Relaxed structures from a DFT study of C at the Σ3 (112)[1-10] symmetric tilt grain boundary in fcc Cu

They can include metastable forms and reference structures, such as a clean host or a free molecule. Learned potentials proposed many of the starting structures, and made any amorphous part.

A periodic cell (CCu232), relaxed in r2SCAN with the first 20 atoms held:
233
Lattice="5.0567 6.1932 0 -5.0567 6.1932 0 0 0 42.5377" pbc="T T T"
Cu 0 0.061 0.922
Cu -1.264 4.151 0.874
Cu 1.264 4.15 0.874
Cu -2.528 6.254 0.922
Cu 0 6.254 0.922
Cu 2.528 6.254 0.922
Cu -1.264 10.344 0.874
Cu 1.264 10.344 0.874
Cu -2.529 3.63 40.982
Cu 0 3.63 40.982
Cu 2.529 3.63 40.982
Cu 0 9.823 40.982
Cu -3.793 5.758 41.424
Cu -1.264 5.758 41.424
Cu 1.264 5.758 41.424
Cu 3.793 5.758 41.424
Cu -1.264 1.926 42.401
Cu 1.264 1.926 42.401
Cu -1.264 8.119 42.401
Cu 1.264 8.119 42.401
Cu 0.001 2.329 2.024
Cu -2.527 8.522 2.022
Cu 0.002 8.523 2.023
Cu 2.53 8.523 2.023
Cu -3.791 6.582 2.957
Cu -1.262 6.582 2.957
Cu 1.266 6.582 2.957
Cu 3.794 6.582 2.957
Cu -2.525 4.497 3.233
Cu 0.003 4.497 3.233
Cu 2.531 4.497 3.233
Cu 0.003 10.69 3.233
Cu -1.262 2.537 4.208
Cu 1.267 2.537 4.207
Cu -1.262 8.731 4.207
Cu 1.267 8.731 4.208
Cu 0.001 0.49 5.029
Cu -2.527 6.683 5.028
Cu 0.002 6.683 5.029
Cu 2.53 6.683 5.028
Cu 1.265 4.618 5.55
Cu -1.263 10.812 5.55
Cu -1.264 4.619 5.55
Cu 1.265 10.812 5.55
Cu 0.001 2.585 6.393
Cu -2.528 8.779 6.392
Cu 0 8.778 6.392
Cu 2.529 8.778 6.394
Cu -3.793 6.709 7.153
Cu -1.265 6.708 7.154
Cu 1.264 6.708 7.154
Cu 3.792 6.709 7.153
Cu -2.531 4.648 7.796
Cu -0.003 4.649 7.795
Cu 2.526 4.648 7.794
Cu -0.002 10.842 7.795
Cu -1.266 2.596 8.578
Cu 1.262 2.596 8.577
Cu -1.267 8.789 8.576
Cu 1.261 8.789 8.578
Cu -0.003 0.53 9.314
Cu -2.532 6.722 9.315
Cu -0.004 6.723 9.314
Cu 2.525 6.722 9.315
Cu -3.798 4.662 10.007
Cu -1.269 4.662 10.007
Cu 1.259 4.662 10.004
Cu 3.788 4.663 10.004
Cu -0.003 2.604 10.764
Cu -2.533 8.796 10.764
Cu -0.007 8.797 10.764
Cu 2.523 8.797 10.762
Cu -3.799 6.734 11.492
Cu -1.27 6.734 11.493
Cu 1.257 6.734 11.491
Cu 3.788 6.734 11.491
Cu -2.535 4.674 12.201
Cu -0.006 4.672 12.199
Cu 2.521 4.671 12.197
Cu -0.008 10.865 12.199
Cu -1.27 2.612 12.952
Cu 1.259 2.611 12.96
Cu -1.273 8.804 12.96
Cu 1.256 8.806 12.952
Cu -0.007 0.55 13.675
Cu -2.536 6.747 13.678
Cu -0.009 6.744 13.675
Cu 2.52 6.743 13.666
Cu -3.803 4.683 14.384
Cu -1.271 4.683 14.384
Cu 1.256 4.68 14.385
Cu 3.783 4.68 14.385
Cu 2.519 8.814 15.145
Cu -0.008 2.621 15.154
Cu -2.538 8.817 15.17
Cu -0.011 8.815 15.154
Cu 1.257 6.76 15.845
Cu 3.779 6.76 15.844
Cu -3.805 6.758 15.859
Cu -1.272 6.758 15.858
Cu -2.54 4.687 16.552
Cu -0.004 4.687 16.564
Cu 2.517 4.697 16.561
Cu -0.019 10.88 16.563
Cu -1.278 2.632 17.366
Cu 1.252 2.631 17.39
Cu -1.276 8.824 17.391
Cu 1.253 8.825 17.365
Cu -0.037 0.587 18.009
Cu -2.541 6.778 18.017
Cu 0.012 6.78 18.01
Cu 2.516 6.779 18.024
Cu -1.234 4.679 18.712
Cu 1.265 4.69 18.733
Cu 3.767 4.691 18.733
Cu 1.208 10.871 18.711
Cu -0.004 2.648 19.676
Cu -0.022 8.841 19.676
Cu 2.515 8.831 19.674
Cu -2.542 8.867 19.696
C -2.543 5.284 20.095
Cu 1.264 6.731 20.165
Cu 3.764 6.731 20.164
Cu -3.859 6.771 20.153
Cu -1.226 6.771 20.153
Cu 1.264 4.337 21.135
Cu -1.293 10.53 21.135
Cu -1.224 4.287 21.18
Cu 1.194 10.481 21.179
Cu -1.277 2.09 22.196
Cu 1.247 2.115 22.158
Cu -2.542 6.187 22.177
Cu 0.006 6.197 22.216
Cu 2.515 6.192 22.206
Cu 5.023 6.198 22.215
Cu -1.272 8.308 22.159
Cu 1.25 8.282 22.195
Cu -2.543 3.919 23.328
Cu -0.005 3.927 23.322
Cu 2.514 3.937 23.311
Cu -0.023 10.122 23.322
Cu -3.801 5.881 24.23
Cu -1.283 5.881 24.231
Cu 1.253 5.877 24.251
Cu 3.776 5.877 24.25
Cu -0.012 1.764 24.548
Cu -2.543 7.967 24.501
Cu -0.016 7.958 24.548
Cu 2.515 7.959 24.556
Cu -1.275 3.738 25.503
Cu 1.255 3.733 25.503
Cu -1.283 9.927 25.502
Cu 1.247 9.932 25.502
Cu -2.541 5.789 26.311
Cu -0.016 5.789 26.315
Cu 2.516 5.79 26.325
Cu -0.011 11.982 26.315
Cu 1.257 1.659 26.847
Cu -1.281 7.853 26.846
Cu -1.274 1.66 26.856
Cu 1.25 7.854 26.856
Cu -2.541 3.698 27.686
Cu -0.011 3.697 27.688
Cu 2.516 3.697 27.691
Cu -0.014 9.89 27.688
Cu -3.803 5.769 28.443
Cu -1.277 5.77 28.443
Cu 1.251 5.769 28.447
Cu 3.783 5.769 28.447
Cu -0.007 1.637 29.092
Cu -2.538 7.831 29.096
Cu -0.013 7.83 29.093
Cu 2.519 7.83 29.094
Cu -1.274 3.692 29.871
Cu 1.254 3.691 29.873
Cu -1.273 9.885 29.874
Cu 1.255 9.885 29.871
Cu -2.537 5.759 30.607
Cu -0.01 5.758 30.608
Cu 2.52 5.759 30.609
Cu -0.007 11.952 30.608
Cu -1.27 1.627 31.301
Cu 1.257 1.627 31.304
Cu -1.271 7.82 31.304
Cu 1.256 7.82 31.302
Cu -2.536 3.687 32.058
Cu -0.008 3.687 32.059
Cu 2.521 3.687 32.058
Cu -0.007 9.88 32.059
Cu 3.786 5.75 32.786
Cu -3.799 5.75 32.786
Cu -1.271 5.75 32.787
Cu 1.258 5.75 32.787
Cu -0.005 1.621 33.496
Cu -2.534 7.814 33.496
Cu -0.005 7.814 33.496
Cu 2.523 7.814 33.493
Cu -1.269 3.682 34.251
Cu 1.259 3.682 34.252
Cu -1.269 9.875 34.251
Cu 1.259 9.875 34.251
Cu -2.532 5.744 34.968
Cu -0.004 5.744 34.968
Cu 2.524 5.744 34.968
Cu -0.004 11.937 34.968
Cu -1.268 1.616 35.679
Cu 1.261 1.616 35.68
Cu -1.268 7.809 35.68
Cu 1.262 7.809 35.679
Cu -2.531 3.677 36.455
Cu -0.003 3.677 36.455
Cu 2.525 3.677 36.456
Cu -0.003 9.87 36.455
Cu -3.794 5.735 37.145
Cu -1.266 5.735 37.145
Cu 1.262 5.735 37.146
Cu 3.791 5.735 37.145
Cu -0.001 1.612 37.853
Cu -2.53 7.806 37.854
Cu -0.001 7.805 37.853
Cu 2.528 7.805 37.853
Cu -1.265 3.671 38.681
Cu 1.263 3.671 38.681
Cu -1.265 9.864 38.681
Cu 1.264 9.864 38.68
Cu -2.529 5.722 39.307
Cu -0.001 5.722 39.307
Cu 2.528 5.722 39.307
Cu 0 11.916 39.306
Cu -1.263 1.608 40.013
Cu 1.265 1.607 40.013
Cu -1.263 7.801 40.013
Cu 1.265 7.801 40.013

A periodic cell (CCu232), relaxed in r2SCAN with the first 20 atoms held:
233
Lattice="5.0567 6.1932 0 -5.0567 6.1932 0 0 0 42.5377" pbc="T T T"
Cu 0 0.061 0.922
Cu -1.264 4.151 0.874
Cu 1.264 4.15 0.874
Cu -2.528 6.254 0.922
Cu 0 6.254 0.922
Cu 2.528 6.254 0.922
Cu -1.264 10.344 0.874
Cu 1.264 10.344 0.874
Cu -2.529 3.63 40.982
Cu 0 3.63 40.982
Cu 2.529 3.63 40.982
Cu 0 9.823 40.982
Cu -3.793 5.758 41.424
Cu -1.264 5.758 41.424
Cu 1.264 5.758 41.424
Cu 3.793 5.758 41.424
Cu -1.264 1.926 42.401
Cu 1.264 1.926 42.401
Cu -1.264 8.119 42.401
Cu 1.264 8.119 42.401
Cu 0.001 2.324 2.02
Cu -2.527 8.517 2.02
Cu 0.001 8.517 2.02
Cu 2.53 8.517 2.02
Cu -3.791 6.569 2.95
Cu -1.263 6.569 2.95
Cu 1.266 6.569 2.949
Cu 3.794 6.569 2.95
Cu -2.526 4.484 3.235
Cu 0.003 4.484 3.233
Cu 2.531 4.484 3.235
Cu 0.002 10.677 3.233
Cu -1.262 2.515 4.2
Cu 1.266 2.515 4.2
Cu -1.262 8.708 4.2
Cu 1.267 8.708 4.2
Cu 0.001 0.459 5.017
Cu -2.527 6.652 5.017
Cu 0.001 6.652 5.017
Cu 2.529 6.652 5.017
Cu -1.264 4.587 5.545
Cu 1.264 4.587 5.545
Cu -1.263 10.781 5.546
Cu 1.264 10.781 5.546
Cu 0 2.548 6.382
Cu -2.529 8.742 6.381
Cu 0 8.741 6.381
Cu 2.529 8.742 6.381
Cu -3.794 6.668 7.14
Cu -1.265 6.668 7.139
Cu 1.262 6.668 7.139
Cu 3.791 6.668 7.14
Cu -2.531 4.606 7.783
Cu -0.003 4.606 7.783
Cu 2.525 4.606 7.783
Cu -0.003 10.799 7.786
Cu -1.267 2.549 8.562
Cu 1.261 2.549 8.562
Cu -1.268 8.742 8.56
Cu 1.262 8.742 8.56
Cu -0.004 0.479 9.297
Cu -2.533 6.672 9.296
Cu -0.004 6.672 9.297
Cu 2.524 6.673 9.296
Cu -1.269 4.61 9.989
Cu 1.259 4.61 9.989
Cu -1.272 10.803 9.99
Cu 1.261 10.802 9.99
Cu -0.005 2.548 10.745
Cu -2.534 8.741 10.743
Cu -0.006 8.74 10.739
Cu 2.523 8.741 10.743
Cu -3.799 6.674 11.469
Cu -1.271 6.675 11.468
Cu 1.258 6.675 11.468
Cu 3.785 6.674 11.469
Cu -2.534 4.61 12.182
Cu -0.008 4.61 12.18
Cu 2.518 4.61 12.182
Cu -0.008 10.803 12.176
Cu -1.273 2.546 12.93
Cu 1.257 2.546 12.93
Cu -1.271 8.739 12.925
Cu 1.255 8.739 12.925
Cu -0.009 0.481 13.644
Cu -2.536 6.674 13.646
Cu -0.009 6.673 13.644
Cu 2.518 6.674 13.646
Cu -1.272 4.607 14.369
Cu 1.252 4.607 14.37
Cu -1.273 10.802 14.361
Cu 1.254 10.803 14.361
Cu -0.01 2.545 15.122
Cu -2.534 8.739 15.118
Cu -0.01 8.739 15.118
Cu 2.514 8.738 15.118
Cu -3.801 6.679 15.817
Cu -1.272 6.675 15.821
Cu 1.25 6.675 15.821
Cu 3.779 6.679 15.817
Cu -2.543 4.609 16.539
Cu 2.519 4.609 16.539
Cu -0.012 10.798 16.542
Cu -0.012 4.609 16.557
Cu -1.285 2.547 17.314
Cu 1.259 2.547 17.314
Cu -1.272 8.736 17.32
Cu 1.246 8.736 17.32
Cu -0.014 0.467 17.965
Cu -2.532 6.67 17.985
Cu -0.014 6.681 17.991
Cu 2.504 6.671 17.984
Cu -1.284 4.604 18.73
Cu 1.257 4.604 18.73
Cu -1.279 10.779 18.726
Cu 1.251 10.78 18.727
Cu -0.013 2.583 19.513
Cu -2.507 8.744 19.555
Cu -0.013 8.722 19.599
Cu 2.48 8.745 19.554
Cu -3.757 6.632 20.104
Cu -1.266 6.627 20.135
Cu 1.236 6.628 20.135
Cu 3.726 6.63 20.104
C -0.016 1.487 21.116
Cu -1.288 4.071 21.136
Cu 1.261 4.071 21.136
Cu -1.283 10.261 21.133
Cu 1.252 10.262 21.132
Cu -2.521 5.972 22.104
Cu -0.016 5.99 22.1
Cu 2.489 5.973 22.104
Cu -0.016 12.144 22.111
Cu -1.271 8.098 22.372
Cu 1.238 8.098 22.371
Cu -1.322 1.904 22.497
Cu 1.29 1.904 22.497
Cu -2.56 3.868 23.36
Cu -0.015 3.882 23.374
Cu 2.529 3.868 23.36
Cu -0.016 10.056 23.353
Cu -3.805 5.916 24.194
Cu -1.28 5.922 24.18
Cu 1.249 5.922 24.18
Cu 3.775 5.916 24.195
Cu -2.53 7.986 24.723
Cu -0.014 7.985 24.711
Cu 2.501 7.986 24.723
Cu -0.014 1.789 24.762
Cu -1.284 3.822 25.547
Cu 1.256 3.822 25.547
Cu -1.272 10.016 25.555
Cu 1.244 10.016 25.555
Cu -2.539 5.888 26.307
Cu -0.013 5.887 26.299
Cu 2.513 5.888 26.307
Cu -0.013 12.083 26.317
Cu -1.282 1.751 26.961
Cu 1.258 1.751 26.962
Cu -1.272 7.944 26.955
Cu 1.249 7.944 26.955
Cu -2.541 3.801 27.728
Cu -0.012 3.799 27.725
Cu 2.517 3.802 27.728
Cu -0.011 9.995 27.735
Cu -3.802 5.861 28.467
Cu -1.273 5.861 28.462
Cu 1.251 5.861 28.462
Cu 3.78 5.862 28.467
Cu -0.01 1.726 29.159
Cu -2.536 7.92 29.159
Cu -0.01 7.919 29.159
Cu 2.517 7.919 29.158
Cu -1.274 3.779 29.907
Cu 1.254 3.779 29.907
Cu -1.275 9.973 29.909
Cu 1.256 9.972 29.909
Cu -2.535 5.839 30.635
Cu -0.009 5.838 30.635
Cu 2.518 5.839 30.635
Cu -0.009 12.03 30.636
Cu -1.272 1.702 31.346
Cu 1.257 1.702 31.346
Cu -1.271 7.895 31.347
Cu 1.256 7.895 31.347
Cu -2.536 3.758 32.089
Cu -0.007 3.757 32.087
Cu 2.521 3.759 32.089
Cu -0.008 9.95 32.088
Cu -3.798 5.814 32.812
Cu -1.27 5.813 32.813
Cu 1.257 5.813 32.813
Cu 3.785 5.814 32.812
Cu -0.006 1.68 33.526
Cu -2.534 7.873 33.525
Cu -0.006 7.872 33.526
Cu 2.522 7.873 33.525
Cu -1.269 3.735 34.275
Cu 1.259 3.735 34.275
Cu -1.269 9.928 34.276
Cu 1.258 9.928 34.276
Cu -2.532 5.792 34.988
Cu -0.005 5.791 34.989
Cu 2.524 5.791 34.988
Cu -0.004 11.985 34.987
Cu -1.268 1.659 35.7
Cu 1.261 1.659 35.7
Cu -1.268 7.852 35.7
Cu 1.26 7.851 35.7
Cu -2.532 3.714 36.472
Cu -0.003 3.713 36.473
Cu 2.525 3.713 36.473
Cu -0.003 9.907 36.474
Cu -3.795 5.766 37.158
Cu -1.267 5.766 37.159
Cu 1.262 5.766 37.159
Cu 3.79 5.766 37.158
Cu -0.001 1.638 37.864
Cu -2.53 7.831 37.865
Cu -0.002 7.831 37.865
Cu 2.527 7.831 37.864
Cu -1.265 3.689 38.692
Cu 1.263 3.689 38.692
Cu -1.265 9.882 38.693
Cu 1.264 9.882 38.693
Cu -2.529 5.737 39.312
Cu 0 5.737 39.312
Cu 2.528 5.737 39.312
Cu 0 11.93 39.312
Cu -1.264 1.615 40.017
Cu 1.265 1.615 40.017
Cu -1.264 7.808 40.017
Cu 1.264 7.808 40.017

A periodic cell (CCu232), relaxed in r2SCAN with the first 20 atoms held:
233
Lattice="5.0567 6.1932 0 -5.0567 6.1932 0 0 0 42.5377" pbc="T T T"
Cu 0 0.061 0.922
Cu -1.264 4.151 0.874
Cu 1.264 4.15 0.874
Cu -2.528 6.254 0.922
Cu 0 6.254 0.922
Cu 2.528 6.254 0.922
Cu -1.264 10.344 0.874
Cu 1.264 10.344 0.874
Cu -2.529 3.63 40.982
Cu 0 3.63 40.982
Cu 2.529 3.63 40.982
Cu 0 9.823 40.982
Cu -3.793 5.758 41.424
Cu -1.264 5.758 41.424
Cu 1.264 5.758 41.424
Cu 3.793 5.758 41.424
Cu -1.264 1.926 42.401
Cu 1.264 1.926 42.401
Cu -1.264 8.119 42.401
Cu 1.264 8.119 42.401
Cu 0.001 2.324 2.021
Cu -2.527 8.517 2.021
Cu 0.001 8.517 2.021
Cu 2.53 8.517 2.02
Cu -3.791 6.569 2.951
Cu -1.263 6.569 2.951
Cu 1.266 6.569 2.951
Cu 3.794 6.569 2.951
Cu -2.526 4.483 3.236
Cu 0.003 4.484 3.236
Cu 2.531 4.484 3.237
Cu 0.003 10.677 3.236
Cu -1.262 2.515 4.202
Cu 1.266 2.515 4.202
Cu -1.262 8.708 4.202
Cu 1.266 8.708 4.202
Cu 0.001 0.458 5.021
Cu -2.527 6.651 5.019
Cu 0.001 6.652 5.019
Cu 2.529 6.652 5.02
Cu -1.264 4.587 5.548
Cu 1.264 4.587 5.549
Cu -1.264 10.78 5.549
Cu 1.264 10.78 5.549
Cu 0 2.548 6.384
Cu -2.528 8.741 6.384
Cu 0 8.741 6.385
Cu 2.528 8.741 6.384
Cu -3.793 6.667 7.144
Cu -1.265 6.667 7.143
Cu 1.263 6.668 7.143
Cu 3.791 6.667 7.143
Cu -2.531 4.605 7.787
Cu -0.003 4.605 7.788
Cu 2.525 4.605 7.787
Cu -0.003 10.798 7.789
Cu -1.267 2.548 8.565
Cu 1.261 2.548 8.565
Cu -1.267 8.741 8.566
Cu 1.262 8.742 8.566
Cu -0.004 0.478 9.301
Cu -2.532 6.671 9.302
Cu -0.004 6.671 9.303
Cu 2.524 6.672 9.302
Cu -1.27 4.609 9.994
Cu 1.259 4.609 9.994
Cu -1.27 10.802 9.994
Cu 1.26 10.802 9.994
Cu -0.005 2.547 10.748
Cu -2.534 8.74 10.748
Cu -0.006 8.741 10.748
Cu 2.523 8.74 10.748
Cu -3.799 6.674 11.475
Cu -1.27 6.674 11.477
Cu 1.257 6.674 11.477
Cu 3.786 6.675 11.475
Cu -2.536 4.61 12.186
Cu -0.008 4.611 12.185
Cu 2.521 4.61 12.186
Cu -0.008 10.803 12.183
Cu -1.273 2.547 12.935
Cu 1.257 2.547 12.935
Cu -1.272 8.739 12.935
Cu 1.256 8.739 12.935
Cu -0.009 0.482 13.652
Cu -2.538 6.674 13.654
Cu -0.009 6.676 13.657
Cu 2.52 6.674 13.654
Cu -1.275 4.609 14.37
Cu 1.256 4.61 14.371
Cu -1.271 10.801 14.368
Cu 1.251 10.801 14.367
Cu -0.01 2.544 15.126
Cu -2.538 8.739 15.13
Cu -0.01 8.74 15.134
Cu 2.518 8.738 15.13
Cu -3.805 6.676 15.828
Cu -1.276 6.679 15.834
Cu 1.255 6.679 15.833
Cu 3.783 6.676 15.828
Cu -2.548 4.609 16.541
Cu -0.011 4.608 16.54
Cu 2.525 4.609 16.542
Cu -0.012 10.805 16.555
Cu -1.275 2.542 17.33
Cu 1.25 2.542 17.33
Cu -1.274 8.74 17.339
Cu 1.248 8.74 17.338
Cu -0.014 0.482 18.007
Cu -2.547 6.681 17.998
Cu -0.013 6.685 18
Cu 2.52 6.681 17.998
Cu -1.284 4.611 18.687
Cu 1.258 4.611 18.688
Cu -1.275 10.784 18.735
Cu 1.249 10.784 18.734
Cu -0.014 2.547 19.556
Cu -2.513 8.732 19.57
Cu -0.014 8.721 19.63
Cu 2.485 8.733 19.569
Cu -3.8 6.618 20.141
Cu -1.285 6.631 20.134
Cu 1.257 6.632 20.134
Cu 3.771 6.619 20.142
Cu -1.377 4.163 21.082
Cu 1.346 4.163 21.083
Cu -1.253 10.318 21.125
Cu 1.223 10.319 21.124
C -0.016 2.869 21.491
Cu -2.536 6.01 22.121
Cu -0.015 6.03 22.105
Cu 2.506 6.01 22.12
Cu -0.015 12.183 22.12
Cu -1.267 8.126 22.319
Cu 1.238 8.126 22.317
Cu -1.329 1.86 22.469
Cu 1.301 1.862 22.468
Cu -0.014 3.865 23.319
Cu -0.014 10.056 23.347
Cu -2.575 3.868 23.354
Cu 2.546 3.868 23.356
Cu -3.803 5.916 24.192
Cu -1.272 5.903 24.184
Cu 1.244 5.903 24.184
Cu 3.774 5.916 24.192
Cu -2.522 7.97 24.709
Cu -0.014 7.977 24.68
Cu 2.495 7.971 24.71
Cu -0.013 1.777 24.752
Cu -1.277 3.811 25.529
Cu 1.252 3.811 25.53
Cu -1.274 10.005 25.543
Cu 1.248 10.005 25.542
Cu -2.539 5.873 26.307
Cu -0.012 5.879 26.298
Cu 2.514 5.874 26.308
Cu -0.012 12.07 26.31
Cu -1.281 1.743 26.948
Cu 1.26 1.742 26.948
Cu -1.27 7.932 26.94
Cu 1.248 7.933 26.94
Cu -2.54 3.787 27.72
Cu -0.01 3.79 27.716
Cu 2.518 3.787 27.72
Cu -0.01 9.982 27.722
Cu -1.273 5.849 28.455
Cu 1.252 5.849 28.454
Cu -3.802 5.851 28.461
Cu 3.782 5.851 28.461
Cu -0.009 1.717 29.147
Cu -2.534 7.907 29.149
Cu 2.517 7.907 29.148
Cu -0.009 7.909 29.151
Cu -1.273 3.769 29.9
Cu 1.255 3.77 29.9
Cu -1.273 9.963 29.902
Cu 1.255 9.963 29.902
Cu -2.534 5.828 30.628
Cu -0.008 5.829 30.629
Cu 2.518 5.829 30.628
Cu -0.008 12.023 30.631
Cu -1.271 1.693 31.338
Cu 1.258 1.693 31.338
Cu -1.271 7.887 31.341
Cu 1.257 7.887 31.341
Cu -2.535 3.749 32.083
Cu -0.007 3.75 32.081
Cu 2.521 3.75 32.083
Cu -0.007 9.943 32.084
Cu -3.797 5.807 32.806
Cu -1.27 5.807 32.807
Cu 1.258 5.807 32.807
Cu 3.785 5.807 32.806
Cu -0.005 1.673 33.52
Cu -2.534 7.866 33.521
Cu -0.005 7.866 33.521
Cu 2.524 7.866 33.521
Cu -1.269 3.729 34.27
Cu 1.26 3.729 34.27
Cu -1.269 9.922 34.271
Cu 1.26 9.922 34.27
Cu -2.532 5.786 34.984
Cu -0.004 5.786 34.984
Cu 2.525 5.786 34.984
Cu -0.003 11.979 34.982
Cu -1.267 1.654 35.697
Cu 1.261 1.654 35.697
Cu -1.268 7.847 35.696
Cu 1.261 7.847 35.696
Cu -2.531 3.709 36.47
Cu -0.003 3.71 36.469
Cu 2.526 3.709 36.47
Cu -0.002 9.902 36.47
Cu -3.795 5.763 37.155
Cu -1.266 5.762 37.156
Cu 1.263 5.762 37.156
Cu 3.791 5.762 37.155
Cu -0.001 1.635 37.863
Cu -2.529 7.828 37.863
Cu -0.001 7.828 37.862
Cu 2.527 7.828 37.862
Cu -1.265 3.687 38.69
Cu 1.264 3.687 38.69
Cu -1.265 9.88 38.691
Cu 1.264 9.88 38.69
Cu -2.528 5.735 39.31
Cu 0 5.735 39.311
Cu 2.528 5.735 39.31
Cu 0 11.929 39.31
Cu -1.263 1.613 40.017
Cu 1.266 1.614 40.017
Cu -1.263 7.807 40.017
Cu 1.265 7.807 40.016
